Relaxed structures from a DFT study of an O vacancy holding one H in amorphous Ga-Zn oxide (Ga:Zn = 1:1)

They can include metastable forms and reference structures, such as a clean host or a free molecule. Learned potentials proposed many of the starting structures, and made any amorphous part.

A periodic cell (Ga36HO89Zn36, charge +1), relaxed in r2SCAN:
162
Lattice="12.7133 0 0 0 12.7133 0 0 0 12.7133" pbc="T T T"
Zn 9.968 10.487 0.002
O 2.935 1.536 0.103
Zn 3.656 9.018 0.111
Zn 2.688 12.2 0.084
Ga 6.993 9.322 0.217
Ga 4.475 6.056 0.395
O 9.682 3.57 0.455
O 8.102 10.741 0.585
O 5.296 9.792 0.657
Zn 5.023 1.798 0.832
Ga 1.418 2.333 0.819
O 3.001 5.003 0.823
O 0.499 6.508 0.817
O 11.137 8.785 0.837
Zn 12.421 12.188 1.001
O 5.828 12.631 0.981
O 7.026 2.528 1.084
O 7.663 7.935 1.228
Ga 7.733 12.484 1.157
O 0.176 1.204 1.486
Ga 6.357 4.162 1.52
O 10.76 11.402 1.537
O 2.976 8.117 1.675
Zn 9.413 8.276 1.801
O 3.225 11.367 1.775
Zn 9.516 4.8 1.883
Ga 5.042 11.151 1.888
O 0.501 10.631 2.049
O 5.189 6.375 2.133
O 4.781 3.315 2.193
O 10.173 6.544 2.272
Zn 1.285 7.517 2.257
Ga 11.653 9.764 2.373
O 1.738 3.102 2.462
Ga 3.088 4.291 2.706
O 7.56 4.881 2.72
Zn 7.066 6.818 2.671
O 8.178 0.016 2.89
Ga 3.904 7.347 3.051
Ga 1.899 11.114 3.092
O 12.533 8.209 3.338
O 9.983 9.563 3.251
Zn 9.795 11.76 3.286
Zn 0.713 1.513 3.394
O 6.026 10.794 3.363
O 9.907 3.826 3.533
O 2.618 6.015 3.46
Ga 11.353 6.758 3.636
O 12.471 5.314 3.796
Ga 5.116 2.505 3.907
O 4.849 0.733 4.033
O 1.714 12.695 3.964
Zn 6.622 12.531 4.077
Ga 8.216 3.715 4.237
O 2.023 9.641 4.238
O 4.579 8.4 4.343
Ga 11.5 3.901 4.426
O 7.59 7.654 4.436
Zn 6.363 9.245 4.385
O 3.777 3.64 4.473
O 6.815 2.594 4.559
O 12.264 2.304 4.677
Zn 9.434 8.624 4.849
Zn 1.359 5.631 4.897
O 10.661 12.234 4.905
Zn 3.234 0.253 5.095
Zn 0.444 8.848 5.163
O 10.723 7.243 5.288
Ga 3.492 9.59 5.295
Zn 10.869 1.258 5.592
O 8.185 4.908 5.694
O 9.191 2.425 5.808
O 3.824 11.275 5.845
Ga 7.458 6.573 5.96
Ga 3.045 3.335 6.132
O 7.036 12.41 6.071
Zn 7.486 1.583 6.239
O 1.496 4.249 6.196
O 0.894 7.097 6.177
O 11.217 4.527 6.268
O 6.284 9.614 6.322
O 9.472 9.824 6.305
Zn 11.095 11.001 6.285
O 2.823 1.563 6.54
O 12.709 9.996 6.594
Ga 9.503 3.989 6.738
O 5.678 6.596 6.696
Zn 11.654 6.435 6.757
Zn 5.449 11.45 6.779
O 3.468 8.555 6.886
Zn 8.039 10.957 6.866
Zn 0.038 3.371 7.121
O 4.415 3.798 7.333
Ga 5.324 8.383 7.278
O 11.5 1.922 7.389
O 8.348 7.031 7.47
Ga 2.152 7.395 7.488
Ga 4.906 5.44 7.943
Zn 9.16 8.674 7.902
O 6.967 2.305 7.975
Zn 1.043 10.447 8.07
O 10.763 11.884 8.094
Zn 2.274 1.148 8.297
Zn 5.135 2.27 8.272
O 3.161 6.078 8.414
O 9.091 4.164 8.505
Ga 10.873 0.899 8.739
O 11.708 6.334 8.721
O 8.18 10.211 8.678
O 5.248 11.105 8.675
O 2.128 11.881 8.769
O 1.01 3.717 8.882
Zn 7.851 5.762 8.86
O 1.31 8.293 8.867
O 5.631 8.515 9.042
O 10.715 8.907 9.068
O 4.089 1.056 9.214
Ga 8.228 2.671 9.251
Ga 12.257 7.956 9.41
O 9.145 1.078 9.494
Ga 2.409 4.71 9.538
O 5.997 5.483 9.46
Ga 10.835 10.687 9.472
Ga 3.843 11.878 9.488
Ga 6.617 10.111 9.63
O 12.705 10.693 9.808
Ga 10.653 5.421 10.004
O 11.988 1.098 10.17
Ga 0.153 2.754 10.245
O 9.042 6.309 10.22
O 1.754 1.588 10.259
O 3.766 3.729 10.316
O 11.225 3.688 10.335
Zn 0.73 12.554 10.354
Zn 5.731 7.274 10.489
Zn 2.446 7.612 10.636
O 7.008 11.686 10.7
Ga 8.646 12.498 10.779
Ga 3.495 1.933 10.927
O 7.654 3.232 10.88
O 1.747 5.849 10.857
Zn 5.747 3.879 10.979
Zn 8.877 7.971 10.977
O 10.096 11.4 10.982
O 7.027 8.746 11.144
O 12.589 8.35 11.226
O 3.9 11.969 11.305
O 2.492 9.361 11.361
Ga 0.798 9.986 11.351
O 5.259 1.907 11.586
Zn 5.682 12.671 11.615
O 11.21 5.907 11.772
O 4.259 7.26 11.751
H 9.706 8.957 11.813
O 0.877 11.664 12.155
O 0.601 3.55 12.276
Zn 11.277 3.984 12.293
O 8.502 0.71 12.411
Ga 8.305 2.571 12.492
O 5.877 4.953 12.634
Ga 1.434 5.253 12.571
Ga 11.84 7.356 12.628

A periodic cell (Ga36HO89Zn36, charge +1), relaxed in HSE06:
162
Lattice="12.7133 0 0 0 12.7133 0 0 0 12.7133" pbc="T T T"
O 2.923 1.537 0.096
Zn 3.659 8.998 0.126
Zn 2.687 12.202 0.085
Ga 6.99 9.318 0.224
O 9.682 3.567 0.445
Ga 4.482 6.052 0.406
O 8.095 10.739 0.575
O 5.297 9.793 0.653
Zn 5.024 1.793 0.832
Ga 1.415 2.335 0.821
O 3.008 5.006 0.83
O 0.518 6.515 0.799
O 11.155 8.776 0.841
Zn 12.42 12.193 1.009
O 5.828 12.625 0.978
O 7.029 2.526 1.072
Ga 7.73 12.478 1.149
O 7.671 7.938 1.23
O 0.173 1.212 1.484
Ga 6.362 4.151 1.52
O 10.761 11.394 1.531
O 2.978 8.117 1.698
Zn 9.429 8.263 1.797
O 3.225 11.367 1.779
Zn 9.515 4.786 1.89
Ga 5.038 11.146 1.882
O 5.191 6.381 2.138
O 0.492 10.651 2.075
O 4.79 3.312 2.195
O 10.172 6.533 2.287
Zn 1.286 7.505 2.254
Ga 11.655 9.761 2.367
O 1.751 3.099 2.457
Ga 3.096 4.284 2.708
O 7.559 4.874 2.716
Zn 7.072 6.813 2.671
O 8.172 0.003 2.877
Ga 3.905 7.336 3.061
Ga 1.901 11.122 3.099
O 9.994 9.551 3.244
O 12.541 8.209 3.337
Zn 9.804 11.773 3.276
Zn 0.712 1.518 3.393
O 6.016 10.781 3.353
O 9.899 3.818 3.541
O 2.628 6.001 3.465
Ga 11.356 6.769 3.638
O 12.461 5.32 3.807
Ga 5.123 2.504 3.906
O 4.857 0.739 4.026
O 1.726 12.706 3.96
Zn 6.618 12.512 4.071
Ga 8.211 3.721 4.243
O 2.028 9.657 4.247
Ga 11.49 3.908 4.428
O 7.583 7.653 4.441
O 4.565 8.391 4.352
Zn 6.344 9.24 4.395
O 3.785 3.633 4.47
O 6.813 2.606 4.563
O 12.256 2.316 4.665
Zn 9.439 8.625 4.846
Zn 1.356 5.628 4.898
O 10.67 12.239 4.896
Zn 3.243 0.256 5.093
Zn 0.455 8.848 5.166
O 10.735 7.252 5.289
Ga 3.492 9.591 5.299
Zn 10.869 1.265 5.58
O 8.183 4.915 5.692
O 9.184 2.425 5.807
O 3.827 11.274 5.841
Ga 7.454 6.577 5.964
Ga 3.054 3.341 6.127
O 7.031 12.403 6.063
Zn 7.479 1.579 6.237
O 1.5 4.235 6.183
O 0.906 7.096 6.183
O 11.205 4.526 6.27
O 6.272 9.612 6.328
O 9.467 9.83 6.295
Zn 11.091 11.008 6.282
O 2.856 1.573 6.548
O 0.003 10.014 6.581
Ga 9.493 3.983 6.733
O 5.678 6.604 6.706
Zn 11.661 6.43 6.756
Zn 5.444 11.447 6.785
O 3.468 8.556 6.889
Zn 8.032 10.953 6.864
Zn 0.035 3.372 7.113
O 4.416 3.818 7.327
Ga 5.319 8.386 7.288
O 11.505 1.916 7.385
O 8.339 7.038 7.469
Ga 2.157 7.399 7.494
Ga 4.907 5.45 7.949
Zn 9.161 8.683 7.894
O 6.943 2.254 7.984
Zn 1.036 10.465 8.064
O 10.765 11.889 8.098
Zn 2.28 1.138 8.296
Zn 5.107 2.277 8.257
O 3.159 6.078 8.413
O 9.054 4.134 8.486
Ga 10.867 0.903 8.732
O 11.716 6.352 8.728
O 8.163 10.206 8.671
O 5.239 11.113 8.682
O 2.127 11.889 8.772
O 1.017 3.721 8.877
Zn 7.87 5.753 8.859
O 1.314 8.294 8.868
O 10.728 8.923 9.047
O 5.615 8.53 9.05
O 4.084 1.058 9.225
Ga 8.204 2.651 9.242
Ga 12.26 7.977 9.403
O 9.145 1.076 9.494
Ga 2.413 4.709 9.536
O 6.002 5.498 9.456
Ga 10.841 10.693 9.469
Ga 3.837 11.885 9.492
Ga 6.61 10.119 9.626
O 12.708 10.699 9.809
Ga 10.683 5.448 10.027
O 11.985 1.11 10.156
Ga 0.152 2.759 10.226
O 9.063 6.308 10.212
O 1.746 1.599 10.259
O 3.769 3.724 10.301
O 11.246 3.713 10.332
Zn 0.722 12.566 10.367
Zn 5.719 7.281 10.49
Zn 2.44 7.61 10.639
O 7.004 11.691 10.691
Ga 8.641 12.496 10.773
Ga 3.487 1.936 10.927
O 7.647 3.21 10.876
O 1.762 5.838 10.862
Zn 5.747 3.874 10.994
Zn 8.85 7.956 11
O 10.081 11.389 10.97
O 12.59 8.36 11.217
O 7.024 8.743 11.151
Ga 0.806 9.99 11.343
O 3.894 11.966 11.303
O 2.484 9.348 11.381
O 5.244 1.906 11.592
Zn 5.673 12.668 11.614
O 11.208 5.915 11.792
O 4.259 7.251 11.765
H 9.744 8.92 11.822
O 0.873 11.659 12.156
O 0.606 3.557 12.29
Zn 11.283 3.983 12.291
O 8.499 0.705 12.406
Ga 8.309 2.565 12.487
O 5.878 4.951 12.645
Ga 1.447 5.247 12.573
Ga 11.859 7.363 12.622
Zn 9.959 10.492 12.709

A periodic cell (Ga36HO89Zn36, net moment 1 μB), relaxed in r2SCAN:
162
Lattice="12.7133 0 0 0 12.7133 0 0 0 12.7133" pbc="T T T"
O 2.907 1.512 0.114
Zn 3.595 9.043 0.106
Zn 2.63 12.152 0.126
O 9.564 3.815 0.25
Ga 6.835 9.432 0.272
Ga 4.522 6.069 0.408
O 7.913 10.894 0.559
O 12.381 9.021 0.695
Zn 4.909 1.825 0.836
Ga 1.406 2.346 0.818
O 3.084 4.96 0.81
O 0.545 6.401 0.777
O 5.148 9.854 0.796
O 5.747 12.703 1.03
O 7.079 2.501 1.091
Zn 12.335 12.34 1.081
Ga 7.654 12.634 1.174
O 7.52 8.051 1.285
O 10.702 11.387 1.421
O 0.082 1.359 1.535
Ga 6.405 4.14 1.491
Zn 9.361 8.378 1.54
O 2.934 8.2 1.734
Zn 9.49 5.036 1.812
Zn 1.132 7.894 1.912
O 3.14 11.49 1.901
O 10.43 6.771 1.977
Ga 4.956 11.237 1.99
O 5.145 6.428 2.143
O 4.829 3.316 2.197
Ga 11.702 9.868 2.304
O 1.779 3.135 2.438
O 0.263 11.121 2.559
Ga 3.152 4.283 2.725
O 7.556 4.934 2.7
Zn 6.984 6.864 2.676
O 8.193 0.058 2.897
Ga 3.824 7.362 3.077
O 9.993 9.516 3.055
Zn 9.809 11.762 3.216
O 12.579 8.357 3.333
Ga 1.885 11.31 3.29
Zn 0.794 1.61 3.415
O 9.927 3.976 3.387
O 6.021 10.813 3.397
Ga 11.44 6.876 3.512
O 2.77 5.918 3.564
O 12.495 5.389 3.722
Ga 5.153 2.463 3.892
O 4.919 0.691 4.045
O 1.826 0.193 4.14
Ga 8.256 3.731 4.149
Zn 6.681 12.501 4.127
Ga 11.513 3.969 4.31
O 2.067 9.786 4.343
O 7.593 7.66 4.421
O 4.544 8.408 4.372
Zn 6.339 9.233 4.374
O 6.854 2.615 4.503
O 3.772 3.502 4.479
O 12.219 2.354 4.6
Zn 9.42 8.663 4.717
Zn 1.378 5.638 4.848
O 10.584 12.21 4.897
O 10.673 7.239 5.131
Zn 3.378 0.286 5.229
Zn 0.494 8.934 5.172
Ga 3.542 9.625 5.379
Zn 10.883 1.251 5.502
O 8.226 4.898 5.631
O 9.214 2.438 5.654
Ga 7.508 6.552 5.933
O 3.897 11.294 5.977
O 1.495 4.211 6.125
O 0.907 7.121 6.113
O 7.031 12.441 6.128
Zn 7.495 1.637 6.182
Ga 3.052 3.308 6.152
O 11.247 4.532 6.161
O 9.476 9.839 6.201
O 6.291 9.591 6.314
Zn 11.132 11.001 6.274
Ga 9.545 3.975 6.622
O 5.723 6.527 6.645
Zn 11.636 6.459 6.588
O 2.921 1.552 6.68
O 0.012 10.014 6.654
Zn 8.143 11.048 6.826
Zn 5.527 11.374 6.925
Zn 0.042 3.339 7.046
O 3.521 8.536 6.963
O 11.519 1.879 7.315
O 4.449 3.753 7.313
Ga 5.386 8.316 7.259
O 8.459 7.022 7.406
Ga 2.151 7.368 7.459
Zn 9.129 8.734 7.836
O 6.946 2.321 7.92
Ga 4.924 5.395 7.918
O 10.802 11.855 8.109
Zn 5.088 2.175 8.236
O 3.135 6.004 8.301
Zn 0.936 10.302 8.285
Zn 2.276 1.012 8.365
O 9.321 3.985 8.414
O 11.577 6.236 8.538
O 8.217 10.307 8.633
Ga 10.899 0.889 8.694
O 1.039 3.638 8.825
O 1.201 8.213 8.812
O 5.15 10.786 8.776
O 6.14 8.208 8.907
O 10.704 8.912 8.945
O 2.078 11.768 8.889
Zn 7.534 6.483 9.013
Ga 8.209 2.687 9.18
O 4.142 0.907 9.258
Ga 12.099 7.814 9.331
O 9.177 1.117 9.456
Ga 2.419 4.676 9.47
Ga 10.416 5.131 9.531
O 5.899 5.479 9.484
Ga 10.784 10.649 9.492
Ga 3.815 11.736 9.574
Ga 6.726 10.161 9.699
O 12.002 1.072 10.14
O 12.593 10.603 10.06
Ga 0.196 2.712 10.22
O 8.957 6.059 10.177
O 1.761 1.505 10.285
O 3.75 3.662 10.252
O 11.327 3.748 10.342
O 6.962 11.899 10.546
Zn 0.683 12.446 10.472
Zn 5.539 7.536 10.579
Zn 2.003 7.655 10.695
Ga 8.628 12.581 10.746
O 7.623 3.232 10.813
O 1.774 5.776 10.821
Ga 3.497 1.894 10.92
Zn 5.715 3.937 10.9
O 9.94 11.325 10.963
O 12.542 8.056 11.095
O 6.722 9.028 11.206
O 3.891 11.87 11.391
O 2.221 9.319 11.547
O 5.238 1.927 11.615
Zn 5.643 12.675 11.651
O 4.173 7.302 11.832
Ga 0.471 9.858 11.759
Zn 8.902 5.787 12.041
O 10.868 5.97 11.996
O 0.627 3.536 12.239
Zn 11.351 4.087 12.257
O 0.791 11.672 12.321
O 8.542 0.758 12.407
Ga 8.276 2.597 12.431
O 5.92 4.959 12.618
Ga 1.539 5.201 12.556
Ga 11.848 7.298 12.68
H 9.888 8.855 12.687
Zn 9.735 10.524 12.705

A periodic cell (Ga36HO89Zn36, net moment 1 μB), relaxed in HSE06:
162
Lattice="12.7133 0 0 0 12.7133 0 0 0 12.7133" pbc="T T T"
Zn 9.695 10.616 0.015
O 2.838 1.487 0.09
Zn 2.626 12.114 0.099
Zn 3.545 9.029 0.205
O 9.733 3.774 0.347
Ga 6.84 9.551 0.288
Ga 4.586 6.036 0.425
O 7.875 11.038 0.555
O 0.564 6.414 0.718
O 12.347 9.02 0.677
Ga 1.359 2.355 0.802
O 3.114 4.967 0.817
O 5.133 9.921 0.758
Zn 4.712 1.802 0.862
O 5.728 0.058 1.083
O 7.227 2.439 1.125
Zn 12.347 12.33 1.09
Ga 7.649 0.095 1.217
O 7.493 8.135 1.261
O 0.07 1.352 1.534
Ga 6.448 4.034 1.473
Zn 9.347 8.393 1.54
O 10.715 11.387 1.45
Zn 9.501 5.057 1.797
O 2.889 8.276 1.848
O 10.459 6.801 1.942
Zn 1.103 7.869 1.901
O 3.154 11.491 1.886
Ga 4.972 11.256 2.008
O 4.86 3.261 2.195
O 5.14 6.461 2.151
Ga 11.7 9.86 2.301
O 1.8 3.119 2.408
O 0.291 11.085 2.534
Zn 6.988 6.869 2.623
Ga 3.167 4.26 2.722
O 7.538 4.925 2.67
O 8.184 0.061 2.943
Ga 3.815 7.351 3.101
O 9.998 9.509 3.064
Zn 9.792 11.754 3.221
O 12.58 8.362 3.339
Ga 1.905 11.292 3.274
Zn 0.822 1.599 3.411
O 9.91 4.029 3.405
O 6.006 10.774 3.42
Ga 11.422 6.896 3.509
O 2.78 5.888 3.555
O 12.473 5.407 3.707
Ga 5.164 2.431 3.916
O 1.881 0.182 4.098
O 4.965 0.67 4.139
Ga 8.242 3.77 4.137
Zn 6.703 12.429 4.186
Ga 11.505 3.979 4.293
O 3.749 3.446 4.443
O 7.59 7.643 4.395
O 4.512 8.388 4.404
Zn 6.308 9.194 4.436
O 2.093 9.844 4.416
O 12.193 2.353 4.525
O 6.855 2.649 4.516
Zn 9.395 8.673 4.741
Zn 1.368 5.626 4.822
O 10.57 12.193 4.916
O 10.659 7.243 5.125
Zn 0.547 8.912 5.175
Zn 3.386 0.206 5.272
Ga 3.574 9.626 5.436
Zn 10.884 1.26 5.452
O 8.235 4.912 5.625
O 9.224 2.44 5.654
Ga 7.454 6.541 5.914
O 4.026 11.266 6.043
Ga 2.987 3.225 6.099
O 1.468 4.181 6.065
O 11.244 4.521 6.149
O 0.898 7.095 6.109
Zn 7.503 1.633 6.162
O 9.489 9.848 6.222
Zn 11.199 10.94 6.207
O 7.174 12.392 6.165
O 6.238 9.398 6.392
O 5.649 6.396 6.517
O 2.725 1.491 6.615
Ga 9.538 3.98 6.606
Zn 11.629 6.444 6.572
O 0.058 10.012 6.659
Zn 5.724 11.226 6.931
Zn 0.039 3.332 7.022
O 3.471 8.503 6.988
Zn 8.591 11.382 6.999
O 4.366 3.642 7.249
O 11.564 1.832 7.266
Ga 5.31 8.129 7.276
O 8.307 7.045 7.427
Ga 2.135 7.311 7.465
Ga 4.934 5.271 7.845
Zn 9.003 8.747 7.815
O 6.99 2.204 7.936
O 10.577 11.864 8.041
Zn 5.145 2.228 8.281
O 3.14 5.932 8.251
Zn 0.976 10.273 8.299
Zn 2.275 0.986 8.35
O 9.327 3.998 8.398
O 11.527 6.258 8.534
Ga 10.878 0.9 8.635
O 8.213 10.367 8.654
O 1.012 3.66 8.806
O 1.163 8.18 8.796
O 5.24 10.809 8.85
O 5.814 7.607 8.929
O 10.638 8.928 8.915
O 2.123 11.735 8.909
Zn 7.423 6.277 9.004
Ga 8.191 2.741 9.186
O 6.09 4.851 9.188
O 4.135 0.942 9.25
Ga 12.035 7.842 9.305
O 9.228 1.2 9.46
Ga 2.405 4.673 9.455
Ga 10.39 5.146 9.543
Ga 10.718 10.658 9.461
Ga 3.861 11.772 9.568
Ga 6.836 10.531 9.803
O 12.545 10.624 10.006
O 11.998 1.05 10.063
Ga 0.168 2.701 10.157
O 8.907 6.042 10.165
O 1.732 1.504 10.256
O 3.69 3.668 10.279
O 11.33 3.756 10.325
Zn 0.678 12.443 10.447
O 7.035 12.2 10.578
Zn 1.915 7.681 10.677
Zn 5.434 7.931 10.688
Ga 8.753 0.037 10.822
O 1.813 5.8 10.813
Ga 3.455 1.914 10.902
O 7.698 3.155 10.881
Zn 5.756 3.858 10.909
O 9.925 11.357 10.949
O 12.505 8.1 11.063
O 6.725 9.273 11.159
O 3.927 11.904 11.383
O 2.192 9.307 11.586
Zn 5.636 0.05 11.719
O 5.173 1.981 11.669
Ga 0.439 9.87 11.736
O 10.874 6.016 11.911
Zn 8.9 5.973 12.044
O 4.221 7.35 11.951
O 0.653 3.567 12.234
Zn 11.401 4.146 12.226
O 0.773 11.668 12.29
O 8.736 0.805 12.505
Ga 8.442 2.636 12.484
Ga 1.591 5.207 12.537
O 5.934 4.89 12.635
Ga 11.848 7.309 12.658
H 9.838 8.926 12.681

A periodic cell (Ga36HO89Zn36, charge -1), relaxed in r2SCAN:
162
Lattice="12.7133 0 0 0 12.7133 0 0 0 12.7133" pbc="T T T"
O 2.944 1.439 0.121
Zn 3.632 9.025 0.072
Zn 2.631 12.079 0.079
Ga 4.33 6.067 0.329
O 9.64 3.553 0.36
Ga 6.978 9.194 0.445
O 7.954 10.756 0.422
O 9.998 6.737 0.617
O 2.891 4.981 0.748
O 12.303 8.981 0.704
O 5.255 9.759 0.704
Zn 4.992 1.794 0.848
Ga 1.428 2.272 0.791
O 0.406 6.348 0.925
O 6.984 2.591 1.043
Zn 12.285 12.302 1.031
O 5.774 12.618 1
Ga 7.693 12.451 1.088
O 10.664 11.327 1.33
Ga 6.308 4.237 1.444
O 0.054 1.323 1.483
Zn 9.565 5.04 1.629
O 2.902 8.129 1.648
O 7.661 8.219 1.831
Zn 1.075 7.872 1.904
Ga 4.974 11.129 1.921
O 3.154 11.373 1.852
O 5.093 6.4 2.072
O 4.76 3.365 2.156
Zn 9.478 7.841 2.241
Ga 11.692 9.84 2.295
O 1.731 3.097 2.41
O 0.221 11.143 2.548
Ga 3.056 4.307 2.64
O 7.559 4.995 2.584
O 8.21 0.018 2.793
Zn 6.87 6.836 2.835
Ga 3.779 7.347 3.031
O 10.03 9.65 3.183
Zn 9.793 11.693 3.224
O 9.909 4.103 3.34
O 12.551 8.342 3.322
Ga 1.861 11.272 3.26
Zn 0.694 1.594 3.377
O 6.013 10.803 3.37
O 2.725 5.916 3.544
Ga 11.262 6.934 3.626
O 12.417 5.478 3.828
Ga 5.137 2.562 3.86
O 1.823 0.207 4.042
O 4.95 0.784 4.016
Zn 6.678 12.544 3.981
Ga 8.242 3.894 4.103
Ga 11.458 4.025 4.338
O 4.529 8.4 4.31
O 1.998 9.737 4.307
Zn 6.339 9.238 4.39
O 6.839 2.769 4.459
O 3.73 3.551 4.455
O 12.15 2.389 4.569
O 7.574 7.682 4.57
Zn 9.492 8.655 4.797
Zn 1.349 5.671 4.86
O 10.503 12.263 4.928
Zn 3.356 0.363 5.134
Zn 0.363 8.86 5.186
Ga 3.491 9.602 5.313
O 10.999 7.544 5.402
Zn 10.821 1.306 5.512
O 9.19 2.544 5.636
O 8.207 5.02 5.63
O 3.869 11.316 5.756
O 7.089 12.504 5.968
Zn 7.472 1.717 6.091
Ga 3.063 3.387 6.144
O 1.463 4.212 6.144
Ga 7.468 6.641 6.093
O 11.19 4.573 6.219
O 1.011 7.12 6.172
O 9.486 9.869 6.237
Zn 11.158 11.032 6.25
O 6.28 9.651 6.334
O 0.049 10.071 6.626
Zn 5.516 11.515 6.622
O 3.052 1.61 6.684
Ga 9.474 4.047 6.676
Zn 11.745 6.443 6.727
Zn 8.205 11.155 6.722
O 5.698 6.697 6.815
O 3.524 8.634 6.969
Zn -0.001 3.384 7.095
O 11.455 1.936 7.329
O 4.474 3.871 7.3
Ga 5.363 8.486 7.402
Ga 2.216 7.421 7.507
O 8.384 7.057 7.596
O 6.883 2.201 7.884
Zn 9.131 8.77 7.864
Ga 4.961 5.474 8.009
Zn 5.013 2.189 8.117
O 10.823 11.886 8.078
Zn 0.974 10.329 8.244
Zn 2.253 1.111 8.349
O 8.983 4.124 8.415
O 3.185 6.064 8.401
O 8.209 10.413 8.549
O 5.14 11.156 8.503
Ga 10.884 0.909 8.71
O 11.83 6.249 8.651
O 2.057 11.843 8.812
O 1.081 3.598 8.852
O 1.306 8.295 8.864
O 10.745 8.937 8.908
Ga 8.139 2.639 9.148
Zn 8.01 5.812 9.058
O 5.817 8.654 9.179
O 4.105 1.004 9.264
Ga 12.204 7.923 9.345
O 9.125 1.087 9.423
Ga 6.599 10.37 9.369
Ga 2.427 4.688 9.508
O 6.068 5.548 9.507
Ga 10.85 10.68 9.461
Ga 3.786 11.851 9.485
Ga 10.924 5.28 9.985
O 12.637 10.548 10.039
O 12.046 0.969 10.112
Ga 0.222 2.624 10.237
O 11.222 3.457 10.171
O 3.792 3.678 10.248
O 1.781 1.471 10.306
O 9.354 6.172 10.346
Zn 0.72 12.37 10.461
Zn 5.813 7.307 10.617
O 6.922 11.741 10.594
Zn 2.231 7.639 10.713
Ga 8.59 12.516 10.695
O 7.587 3.207 10.794
O 1.82 5.791 10.842
Ga 3.504 1.911 10.932
Zn 5.713 3.891 10.932
O 9.984 11.384 10.902
O 12.442 8.064 11.142
O 3.886 11.782 11.307
O 5.244 1.868 11.612
O 11.812 5.524 11.624
O 2.187 9.294 11.603
O 4.181 7.311 11.705
Zn 8.991 7.443 11.718
O 7.206 8.151 11.657
Zn 5.604 12.615 11.657
Ga 0.421 9.776 11.808
H 9.91 8.896 11.973
O 0.634 3.372 12.164
Zn 11.257 3.718 12.182
O 8.406 0.715 12.333
O 0.785 11.623 12.311
Ga 8.233 2.577 12.427
Ga 1.227 5.192 12.486
O 5.783 4.995 12.566
Ga 11.741 7.125 12.638
Zn 9.797 10.398 12.601
